Relaxed surfaces of HfZr2N (Cmc21)

Miller indices refer to the conventional cell with roughly a = 3.2 Å, b = 17.0 Å, c = 5.2 Å. A slab's termination, or an adsorbate's site, needn't be the most stable one. Unless it was free, the lattice is the bulk crystal's, which may come from another functional.

A (010) slab (2 Hf, 2 N and 4 Zr atoms), relaxed in r2SCAN:
8
Lattice="3.2365 0 0 0 5.2035 0 0 0 21.5266" pbc="T T F"
Zr 0 0.064 7.547
Hf 1.618 2.602 8.494
N 0 1.37 9.308
Zr 1.618 0.063 10.299
Zr 0 2.664 11.228
N 1.618 3.971 12.218
Hf 0 0 13.032
Zr 1.618 2.666 13.979

A (010) slab with H added as an adsorbate (1 H, 4 Hf, 4 N and 8 Zr atoms), relaxed in r2SCAN with the first 8 atoms held:
17
Lattice="3.2365 5.2035 0 -3.2365 5.2035 0 0 0 21.5266" pbc="T T F"
Zr 0 0.064 6.297
Zr 0 5.267 6.297
Hf -1.618 2.602 7.244
Hf 1.618 2.602 7.244
N 0 1.37 8.058
N 0 6.573 8.058
Zr -1.618 5.266 9.049
Zr 1.618 5.266 9.049
Zr 0.004 2.666 9.966
Zr -0.004 7.869 9.966
N -1.618 3.95 10.975
N 1.618 3.972 10.98
Hf -3.226 5.207 11.782
Hf -0.01 5.207 11.782
Zr 1.618 2.641 12.707
Zr 1.618 7.778 12.688
H -1.618 5.797 12.966

A (010) slab with H added as an adsorbate (1 H, 4 Hf, 4 N and 8 Zr atoms), relaxed in r2SCAN with the first 8 atoms held:
17
Lattice="3.2365 5.2035 0 -3.2365 5.2035 0 0 0 21.5266" pbc="T T F"
Zr 0 0.064 6.297
Zr 0 5.267 6.297
Hf -1.618 2.602 7.244
Hf 1.618 2.602 7.244
N 0 1.37 8.058
N 0 6.573 8.058
Zr -1.618 5.266 9.049
Zr 1.618 5.266 9.049
Zr 0 2.684 9.982
Zr 0 7.864 9.97
N -1.605 3.966 10.971
N 1.606 3.968 10.969
Hf 0 5.231 11.843
Hf 0.001 10.403 11.754
Zr -1.562 7.829 12.709
Zr 1.562 7.827 12.71
H 0 6.601 13.437

A (010) slab with N added as an adsorbate (4 Hf, 5 N and 8 Zr atoms), relaxed in r2SCAN with the first 8 atoms held:
17
Lattice="3.2365 5.2035 0 -3.2365 5.2035 0 0 0 21.5266" pbc="T T F"
Zr 0 0.064 6.297
Zr 0 5.267 6.297
Hf -1.618 2.602 7.244
Hf 1.618 2.602 7.244
N 0 1.37 8.058
N 0 6.573 8.058
Zr -1.618 5.266 9.049
Zr 1.618 5.266 9.049
Zr 0.014 2.668 9.981
Zr -0.014 7.872 9.981
N -1.618 3.953 10.916
N 1.618 3.968 10.937
Hf -3.192 5.229 11.844
Hf -0.045 5.229 11.844
Zr -1.618 2.649 12.678
Zr 1.618 2.626 12.735
N -1.618 5.833 13.085

A (010) slab with N added as an adsorbate (4 Hf, 5 N and 8 Zr atoms), relaxed in r2SCAN with the first 8 atoms held:
17
Lattice="3.2365 5.2035 0 -3.2365 5.2035 0 0 0 21.5266" pbc="T T F"
Zr 0 0.064 6.297
Zr 0 5.267 6.297
Hf -1.618 2.602 7.244
Hf 1.618 2.602 7.244
N 0 1.37 8.058
N 0 6.573 8.058
Zr -1.618 5.266 9.049
Zr 1.618 5.266 9.049
Zr 0.001 2.662 9.952
Zr 0 7.875 9.981
N -1.609 4.007 10.999
N 1.61 4.007 10.999
Hf 0.001 0.078 11.725
Hf 0.001 5.161 11.905
Zr -1.613 2.748 12.796
Zr 1.613 2.748 12.796
N 0 3.747 13.451
